Relaxed structures: R-3c Ti2O3(0001) on P-4m2 InGaSb2(100) [zincblende (110)]

5 cells of Ti2O3(0001) on 4 of InGaSb2(100), with [10-10] along [010]; the film is strained by +0.8% and +0.4% in the plane and −0.7% along its normal. The learned potential PET-MAD placed the film on the substrate, for up to three pairs of terminations. DFT then relaxed up to 6 Å on each side of the interface, with the rest of the substrate held and the rest of the film rigid, and the same atoms of each slab alone.

The interface (20 Ga, 20 In, 90 O, 40 Sb and 60 Ti atoms), relaxed in r2SCAN+rVV10:
230
Lattice="-8.8893 0 0 -4.4447 -12.7764 0 0 0 50.4" pbc="T T F"
Sb -8.892 -11.217 7.586
Sb -4.447 -11.217 7.586
Sb -8.892 -4.829 7.586
Sb -4.447 -4.829 7.586
Ga -11.115 -10.019 8.447
Ga -6.67 -10.019 8.447
Ga -6.67 -3.631 8.447
Ga -2.225 -3.631 8.447
In -8.887 -12.697 10.019
In -4.442 -12.697 10.019
In -8.887 -6.309 10.019
In -4.442 -6.309 10.019
Sb -11.112 -8.041 10.179
Sb -6.668 -8.041 10.179
Sb -6.668 -1.653 10.179
Sb -2.223 -1.653 10.179
Sb -8.889 -11.069 12.347
Sb -4.445 -11.069 12.347
Ga -11.112 -9.582 12.347
Ga -6.667 -9.582 12.347
Sb -8.889 -4.681 12.347
Sb -4.445 -4.681 12.347
Ga -6.667 -3.194 12.347
Ga -2.222 -3.194 12.347
Sb -11.112 -8.096 14.569
Sb -6.667 -8.096 14.569
In -8.889 -6.388 14.569
In -4.445 -6.388 14.569
Sb -6.667 -1.708 14.569
Sb -2.222 -1.708 14.569
In -4.445 0 14.569
In 0 0 14.569
Sb -8.889 -11.069 16.791
Sb -4.445 -11.069 16.791
Ga -11.112 -9.582 16.791
Ga -6.667 -9.582 16.791
Sb -8.889 -4.681 16.791
Sb -4.445 -4.681 16.791
Ga -6.667 -3.194 16.791
Ga -2.222 -3.194 16.791
Sb -11.112 -8.096 19.014
Sb -6.667 -8.096 19.014
In -8.889 -6.388 19.014
In -4.445 -6.388 19.014
Sb -6.667 -1.708 19.014
Sb -2.222 -1.708 19.014
In -4.445 0 19.014
In 0 0 19.014
Sb -8.889 -11.069 21.236
Sb -4.445 -11.069 21.236
Ga -11.112 -9.582 21.236
Ga -6.667 -9.582 21.236
Sb -8.889 -4.681 21.236
Sb -4.445 -4.681 21.236
Ga -6.667 -3.194 21.236
Ga -2.222 -3.194 21.236
Sb -6.689 -8.084 23.41
In -4.454 -6.44 23.422
Sb -2.211 -1.665 23.409
In -8.874 -12.732 23.501
In -4.444 -12.74 23.483
Sb -11.105 -8.139 23.484
In -8.896 -6.378 23.483
Sb -6.667 -1.676 23.459
Ga -2.34 -3.217 25.535
Ga -11.12 -9.749 25.636
Ga -6.617 -9.545 25.612
Sb -4.52 -4.682 25.581
Sb -8.938 -4.615 25.697
Ga -6.686 -3.115 25.718
Sb -4.512 -11.157 25.8
Sb -8.798 -11.092 25.803
In -8.861 -6.761 27.49
Sb -11.223 -8.25 27.833
Sb -6.253 -7.741 27.775
Sb -6.73 -1.328 27.75
Sb -2.31 -2.366 28.003
In -3.894 -5.756 28.112
In -4.096 -0.008 28.127
In -0.515 -0.02 28.158
Ti -2.495 -4.234 30.219
Ti -6.785 -6.978 30.321
Ti -6.817 -12.056 30.361
Ti -11.268 -9.402 30.389
Ti -6.83 -1.82 30.4
O -8.348 -6.123 30.867
O -11.235 -11.172 30.952
O -3.904 -8.617 31.045
O -5.362 -6.013 31.03
O -2.33 -5.999 31.035
O -6.807 -3.557 30.983
O -3.969 -3.53 31.026
O -9.82 -3.449 31.017
O -8.353 -11.184 31.054
O -5.36 -11.07 31.069
O -9.797 -8.566 31.053
O -6.768 -8.635 31.1
O -8.363 -0.999 31.057
O -2.331 -0.953 31.115
O -5.369 -0.897 31.056
Ti -8.372 -4.405 31.935
Ti -12.758 -12.009 31.989
Ti -8.305 -9.476 32.022
Ti -3.836 -6.86 32.001
Ti -3.887 -1.79 32.033
Ti -9.79 -6.819 32.142
Ti -9.804 -11.988 32.193
Ti -5.346 -9.475 32.225
Ti -5.382 -4.359 32.197
Ti -0.899 -1.846 32.219
O -8.358 -7.811 33.24
O -11.326 -7.671 33.249
O -6.924 -5.14 33.227
O -8.329 -2.748 33.242
O -3.887 -10.387 33.253
O -9.724 -10.308 33.263
O -6.879 -10.228 33.288
O -5.256 -7.731 33.258
O -3.933 -5.254 33.266
O -9.709 -5.184 33.28
O -5.283 -2.649 33.271
O -2.451 -2.584 33.263
O -3.921 -0.152 33.271
O -0.816 -0.083 33.258
O -6.882 -0.012 33.254
Ti -6.829 -12.018 34.234
Ti -11.283 -9.433 34.231
Ti -6.841 -6.902 34.221
Ti -2.396 -4.351 34.234
Ti -6.838 -1.787 34.229
Ti -12.764 -12.016 34.544
Ti -3.871 -6.896 34.542
Ti -8.328 -4.347 34.548
Ti -8.327 -9.45 34.554
Ti -3.887 -1.784 34.555
O -8.239 -11.206 35.521
O -5.443 -11.21 35.522
O -11.284 -11.063 35.522
O -9.888 -8.655 35.522
O -3.794 -8.651 35.521
O -6.839 -8.508 35.522
O -8.239 -6.096 35.521
O -5.443 -6.099 35.522
O -2.395 -5.952 35.522
O -9.888 -3.544 35.522
O -3.794 -3.541 35.521
O -6.839 -3.397 35.522
O -8.239 -0.985 35.521
O -5.443 -0.989 35.522
O -2.395 -0.842 35.522
Ti -9.804 -12.008 36.506
Ti -5.359 -9.453 36.506
Ti -9.804 -6.897 36.506
Ti -5.359 -4.342 36.506
Ti -0.914 -1.787 36.506
Ti -6.842 -12.006 36.819
Ti -11.287 -9.451 36.819
Ti -6.842 -6.896 36.819
Ti -2.397 -4.34 36.819
Ti -6.842 -1.785 36.819
O -9.805 -10.398 37.8
O -6.756 -10.255 37.803
O -3.965 -10.257 37.8
O -5.361 -7.842 37.8
O -11.201 -7.7 37.803
O -8.41 -7.701 37.8
O -9.805 -5.287 37.8
O -6.756 -5.144 37.803
O -3.965 -5.146 37.8
O -5.36 -2.732 37.8
O -8.41 -2.591 37.8
O -2.311 -2.589 37.803
O -0.916 -0.176 37.8
O -6.756 -0.034 37.803
O -3.965 -0.035 37.8
Ti -12.767 -12.007 38.805
Ti -8.322 -9.452 38.805
Ti -3.878 -6.897 38.805
Ti -8.322 -4.341 38.805
Ti -3.878 -1.786 38.805
Ti -9.804 -12.005 39.085
Ti -5.36 -9.45 39.085
Ti -9.804 -6.895 39.085
Ti -5.36 -4.339 39.085
Ti -0.915 -1.784 39.085
O -11.347 -11.159 40.092
O -5.328 -11.215 40.093
O -8.285 -11.105 40.089
O -9.773 -8.66 40.093
O -6.902 -8.603 40.092
O -3.84 -8.55 40.089
O -5.328 -6.105 40.093
O -8.285 -5.995 40.089
O -2.458 -6.048 40.092
O -9.773 -3.549 40.093
O -6.903 -3.493 40.092
O -3.84 -3.439 40.089
O -5.328 -0.994 40.093
O -8.285 -0.884 40.089
O -2.458 -0.937 40.092
Ti -6.84 -12.006 41.178
Ti -11.284 -9.45 41.178
Ti -6.84 -6.895 41.178
Ti -2.395 -4.34 41.178
Ti -6.84 -1.785 41.178
Ti -12.764 -12.009 41.323
Ti -8.319 -9.454 41.323
Ti -3.875 -6.899 41.323
Ti -8.319 -4.343 41.323
Ti -3.875 -1.788 41.323
O -3.82 -10.279 42.347
O -8.264 -7.724 42.347
O -3.82 -5.168 42.347
O -8.264 -2.613 42.347
O -3.82 -0.058 42.347
O -6.849 -10.367 42.354
O -9.857 -10.261 42.351
O -11.294 -7.812 42.354
O -5.413 -7.706 42.351
O -6.849 -5.256 42.354
O -9.857 -5.15 42.351
O -2.405 -2.701 42.354
O -5.413 -2.595 42.351
O -6.849 -0.146 42.354
O -0.968 -0.04 42.351
Ti -9.805 -12.007 42.828
Ti -5.361 -9.452 42.828
Ti -9.805 -6.896 42.828
Ti -5.361 -4.341 42.828
Ti -0.916 -1.786 42.828

The strained slab of R-3c Ti2O3(0001) alone (90 O and 60 Ti atoms), relaxed in r2SCAN+rVV10:
150
Lattice="-8.8893 0 0 -4.4447 -12.7764 0 0 0 25.6" pbc="T T F"
Ti -6.828 -12.013 6.636
Ti -11.272 -9.458 6.636
Ti -6.828 -6.903 6.636
Ti -2.383 -4.348 6.636
Ti -6.828 -1.792 6.636
O -11.23 -11.227 7.116
O -8.389 -11.177 7.114
O -5.314 -11.095 7.122
O -6.786 -8.672 7.116
O -3.945 -8.621 7.114
O -9.759 -8.54 7.122
O -8.389 -6.066 7.114
O -2.341 -6.116 7.116
O -5.314 -5.984 7.122
O -6.786 -3.561 7.116
O -3.945 -3.511 7.114
O -9.759 -3.429 7.122
O -8.389 -0.956 7.114
O -2.341 -1.006 7.116
O -5.314 -0.874 7.122
Ti -12.757 -12.02 8.144
Ti -8.312 -9.465 8.144
Ti -3.868 -6.91 8.144
Ti -8.312 -4.354 8.144
Ti -3.868 -1.799 8.144
Ti -9.793 -12.01 8.321
Ti -5.348 -9.455 8.321
Ti -9.793 -6.9 8.321
Ti -5.348 -4.344 8.321
Ti -0.904 -1.789 8.321
O -3.9 -10.375 9.391
O -9.715 -10.302 9.397
O -6.879 -10.244 9.394
O -8.344 -7.82 9.391
O -11.323 -7.688 9.394
O -5.271 -7.747 9.397
O -3.9 -5.265 9.391
O -9.715 -5.192 9.397
O -6.879 -5.133 9.394
O -8.344 -2.709 9.391
O -5.271 -2.636 9.397
O -2.434 -2.578 9.394
O -3.9 -0.154 9.391
O -0.826 -0.081 9.397
O -6.879 -0.023 9.394
Ti -6.83 -12.011 10.367
Ti -11.275 -9.456 10.367
Ti -6.83 -6.901 10.367
Ti -2.386 -4.346 10.367
Ti -6.83 -1.79 10.367
Ti -12.761 -12.011 10.688
Ti -8.317 -9.456 10.688
Ti -3.872 -6.901 10.688
Ti -8.317 -4.345 10.688
Ti -3.872 -1.79 10.688
O -8.232 -11.208 11.66
O -5.436 -11.212 11.661
O -11.277 -11.065 11.66
O -9.881 -8.656 11.661
O -3.787 -8.653 11.66
O -6.832 -8.509 11.66
O -8.232 -6.098 11.66
O -5.436 -6.101 11.661
O -2.387 -5.954 11.66
O -9.881 -3.546 11.661
O -3.787 -3.542 11.66
O -6.832 -3.399 11.66
O -8.232 -0.987 11.66
O -5.436 -0.991 11.661
O -2.387 -0.844 11.66
Ti -9.796 -12.01 12.645
Ti -5.352 -9.454 12.645
Ti -9.796 -6.899 12.645
Ti -5.352 -4.344 12.645
Ti -0.907 -1.789 12.645
Ti -6.835 -12.008 12.957
Ti -11.279 -9.453 12.957
Ti -6.835 -6.898 12.957
Ti -2.39 -4.342 12.957
Ti -6.835 -1.787 12.957
O -9.798 -10.399 13.939
O -6.749 -10.257 13.942
O -3.958 -10.258 13.939
O -5.353 -7.844 13.939
O -11.193 -7.702 13.942
O -8.402 -7.703 13.939
O -9.798 -5.289 13.939
O -6.749 -5.146 13.942
O -3.958 -5.148 13.939
O -5.353 -2.733 13.939
O -8.402 -2.593 13.939
O -2.304 -2.591 13.942
O -0.909 -0.178 13.939
O -6.749 -0.036 13.942
O -3.958 -0.037 13.939
Ti -12.76 -12.009 14.943
Ti -8.315 -9.454 14.943
Ti -3.87 -6.899 14.943
Ti -8.315 -4.343 14.943
Ti -3.87 -1.788 14.943
Ti -9.797 -12.007 15.224
Ti -5.352 -9.452 15.224
Ti -9.797 -6.896 15.224
Ti -5.352 -4.341 15.224
Ti -0.908 -1.786 15.224
O -11.34 -11.16 16.231
O -5.321 -11.217 16.231
O -8.278 -11.107 16.228
O -9.766 -8.662 16.231
O -6.895 -8.605 16.231
O -3.833 -8.552 16.228
O -5.321 -6.106 16.231
O -8.278 -5.997 16.228
O -2.451 -6.05 16.231
O -9.766 -3.551 16.231
O -6.895 -3.494 16.231
O -3.833 -3.441 16.228
O -5.321 -0.996 16.231
O -8.278 -0.886 16.228
O -2.451 -0.939 16.231
Ti -6.832 -12.008 17.317
Ti -11.277 -9.452 17.317
Ti -6.832 -6.897 17.317
Ti -2.388 -4.342 17.317
Ti -6.832 -1.786 17.317
Ti -12.757 -12.011 17.462
Ti -8.312 -9.456 17.462
Ti -3.867 -6.9 17.462
Ti -8.312 -4.345 17.462
Ti -3.867 -1.79 17.462
O -6.842 -10.369 18.493
O -9.85 -10.263 18.49
O -3.812 -10.281 18.485
O -11.287 -7.814 18.493
O -8.257 -7.725 18.485
O -5.405 -7.708 18.49
O -6.842 -5.258 18.493
O -9.85 -5.152 18.49
O -3.812 -5.17 18.485
O -2.397 -2.703 18.493
O -8.257 -2.615 18.485
O -5.405 -2.597 18.49
O -6.842 -0.148 18.493
O -3.812 -0.06 18.485
O -0.961 -0.042 18.49
Ti -9.798 -12.009 18.966
Ti -5.353 -9.453 18.966
Ti -9.798 -6.898 18.966
Ti -5.353 -4.343 18.966
Ti -0.909 -1.788 18.966

The interface (20 Ga, 20 In, 90 O, 40 Sb and 60 Ti atoms), relaxed in r2SCAN+rVV10:
230
Lattice="-8.8893 0 0 -4.4447 -12.7764 0 0 0 50.4" pbc="T T F"
Sb -11.119 -8.316 7.631
Sb -6.674 -8.316 7.631
Sb -6.674 -1.928 7.631
Sb -2.229 -1.928 7.631
In -8.896 -6.838 8.381
In -4.452 -6.838 8.381
In -8.896 -0.45 8.381
In -4.452 -0.45 8.381
Ga -11.106 -9.53 10.013
Ga -6.662 -9.53 10.013
Ga -6.662 -3.142 10.013
Ga -2.217 -3.142 10.013
Sb -8.886 -11.024 10.073
Sb -4.441 -11.024 10.073
Sb -8.886 -4.636 10.073
Sb -4.441 -4.636 10.073
Sb -11.112 -8.096 12.29
Sb -6.667 -8.096 12.29
In -8.889 -6.388 12.29
In -4.445 -6.388 12.29
Sb -6.667 -1.708 12.29
Sb -2.222 -1.708 12.29
In -4.445 0 12.29
In 0 0 12.29
Sb -8.889 -11.069 14.513
Sb -4.445 -11.069 14.513
Ga -11.112 -9.582 14.513
Ga -6.667 -9.582 14.513
Sb -8.889 -4.681 14.513
Sb -4.445 -4.681 14.513
Ga -6.667 -3.194 14.513
Ga -2.222 -3.194 14.513
Sb -11.112 -8.096 16.735
Sb -6.667 -8.096 16.735
In -8.889 -6.388 16.735
In -4.445 -6.388 16.735
Sb -6.667 -1.708 16.735
Sb -2.222 -1.708 16.735
In -4.445 0 16.735
In 0 0 16.735
Sb -8.889 -11.069 18.957
Sb -4.445 -11.069 18.957
Ga -11.112 -9.582 18.957
Ga -6.667 -9.582 18.957
Sb -8.889 -4.681 18.957
Sb -4.445 -4.681 18.957
Ga -6.667 -3.194 18.957
Ga -2.222 -3.194 18.957
Sb -11.112 -8.096 21.18
Sb -6.667 -8.096 21.18
In -8.889 -6.388 21.18
In -4.445 -6.388 21.18
Sb -6.667 -1.708 21.18
Sb -2.222 -1.708 21.18
In -4.445 0 21.18
In 0 0 21.18
Ga -6.644 -9.615 23.33
Ga -2.22 -3.243 23.343
Sb -8.87 -11.089 23.45
Sb -4.437 -11.096 23.428
Ga -11.108 -9.578 23.418
Sb -8.885 -4.702 23.428
Sb -4.446 -4.69 23.431
Ga -6.668 -3.186 23.4
Sb -6.57 -7.944 25.406
Sb -2.198 -1.855 25.614
Sb -6.673 -1.664 25.588
Sb -11.125 -8.085 25.653
In -8.873 -6.378 25.698
In -4.381 -0.06 25.682
In -0.051 -0.02 25.678
In -4.362 -6.208 25.809
Ga -6.645 -9.912 27.073
Ga -2.118 -3.37 27.789
Sb -8.828 -11.072 27.913
Ga -11.222 -9.532 27.881
Sb -4.609 -11.223 28.032
Sb -8.586 -4.831 28.015
Ga -6.727 -2.796 27.987
Sb -4.812 -4.797 28.218
Ti -7.07 -11.393 30.207
Ti -7.068 -6.149 30.202
Ti -2.663 -3.767 30.248
Ti -7.071 -1.278 30.307
Ti -11.502 -8.849 30.403
O -11.448 -12.262 30.919
O -7.007 -9.707 30.911
O -5.634 -7.178 30.937
O -8.549 -7.067 30.934
O -2.591 -7.078 30.931
O -5.644 -12.338 31.016
O -8.537 -12.212 31.021
O -10.029 -9.749 31.013
O -4.155 -9.673 31
O -10.093 -4.633 31.04
O -5.605 -2.085 31.028
O -2.602 -2.052 30.962
O -8.608 -2.018 30.966
O -7.014 -4.554 31.065
O -4.185 -4.509 31.141
Ti -4.103 -11.436 31.925
Ti -8.525 -8.813 31.927
Ti -4.13 -6.294 31.945
Ti -8.602 -3.746 31.978
Ti -4.082 -1.174 31.963
Ti -10.039 -11.44 32.146
Ti -5.623 -8.801 32.103
Ti -10.01 -6.312 32.139
Ti -1.196 -1.187 32.134
Ti -5.579 -3.728 32.232
O -11.566 -10.641 33.197
O -5.51 -10.559 33.178
O -8.581 -10.471 33.188
O -7.124 -8.077 33.215
O -9.957 -8.011 33.198
O -4.15 -7.921 33.197
O -5.514 -5.46 33.229
O -2.675 -5.532 33.221
O -8.605 -5.377 33.219
O -7.149 -2.946 33.224
O -1.07 -2.88 33.224
O -2.676 -0.408 33.245
O -8.593 -0.257 33.189
O -5.51 -0.34 33.219
O -4.145 -2.791 33.255
Ti -7.062 -11.389 34.169
Ti -11.528 -8.853 34.172
Ti -7.077 -6.299 34.192
Ti -2.631 -3.748 34.185
Ti -7.088 -1.174 34.185
Ti -4.118 -11.399 34.48
Ti -8.569 -8.849 34.487
Ti -4.103 -6.298 34.5
Ti -8.568 -3.743 34.505
Ti -4.114 -1.171 34.522
O -11.522 -12.35 35.474
O -8.477 -12.206 35.473
O -5.682 -12.202 35.474
O -7.078 -9.794 35.474
O -4.033 -9.651 35.473
O -10.126 -9.647 35.474
O -2.633 -7.239 35.474
O -8.477 -7.095 35.473
O -5.682 -7.092 35.474
O -7.078 -4.684 35.474
O -10.126 -4.537 35.474
O -4.032 -4.54 35.473
O -2.633 -2.128 35.474
O -8.477 -1.985 35.473
O -5.682 -1.981 35.474
Ti -10.042 -11.404 36.458
Ti -5.597 -8.849 36.458
Ti -10.042 -6.294 36.458
Ti -5.597 -3.739 36.458
Ti -1.153 -1.183 36.458
Ti -7.08 -11.406 36.771
Ti -11.525 -8.851 36.771
Ti -7.08 -6.295 36.771
Ti -2.635 -3.74 36.771
Ti -7.08 -1.185 36.771
O -11.439 -10.602 37.756
O -8.648 -10.601 37.752
O -5.599 -10.46 37.753
O -6.994 -8.047 37.756
O -4.204 -8.045 37.752
O -10.043 -7.904 37.753
O -8.648 -5.49 37.752
O -2.55 -5.492 37.756
O -5.599 -5.349 37.753
O -6.994 -2.936 37.756
O -4.204 -2.935 37.752
O -1.154 -2.794 37.753
O -8.648 -0.379 37.752
O -2.55 -0.381 37.756
O -5.599 -0.238 37.753
Ti -4.116 -11.405 38.757
Ti -8.561 -8.85 38.757
Ti -4.116 -6.295 38.757
Ti -8.561 -3.739 38.757
Ti -4.116 -1.184 38.757
Ti -10.043 -11.407 39.037
Ti -5.598 -8.852 39.037
Ti -10.043 -6.297 39.037
Ti -5.598 -3.741 39.037
Ti -1.153 -1.186 39.037
O -11.585 -12.254 40.044
O -8.523 -12.307 40.041
O -5.567 -12.197 40.045
O -4.079 -9.752 40.041
O -7.141 -9.699 40.044
O -10.011 -9.642 40.045
O -8.523 -7.197 40.041
O -5.567 -7.087 40.045
O -2.696 -7.143 40.044
O -7.141 -4.588 40.044
O -4.079 -4.641 40.041
O -10.011 -4.531 40.045
O -8.523 -2.086 40.041
O -5.567 -1.976 40.045
O -2.696 -2.033 40.044
Ti -7.078 -11.407 41.13
Ti -11.523 -8.851 41.13
Ti -7.078 -6.296 41.13
Ti -2.633 -3.741 41.13
Ti -7.078 -1.185 41.13
Ti -4.113 -11.403 41.275
Ti -8.558 -8.848 41.275
Ti -4.113 -6.293 41.275
Ti -8.558 -3.737 41.275
Ti -4.113 -1.182 41.275
O -8.503 -10.578 42.299
O -5.651 -10.596 42.303
O -11.532 -10.49 42.307
O -10.096 -8.041 42.303
O -4.058 -8.023 42.299
O -7.088 -7.935 42.307
O -8.503 -5.468 42.299
O -5.651 -5.485 42.303
O -2.643 -5.38 42.307
O -4.058 -2.912 42.299
O -1.206 -2.93 42.303
O -7.088 -2.824 42.307
O -8.503 -0.357 42.299
O -5.651 -0.375 42.303
O -2.643 -0.269 42.307
Ti -10.043 -11.406 42.78
Ti -5.599 -8.85 42.78
Ti -10.043 -6.295 42.78
Ti -5.599 -3.74 42.78
Ti -1.154 -1.184 42.78
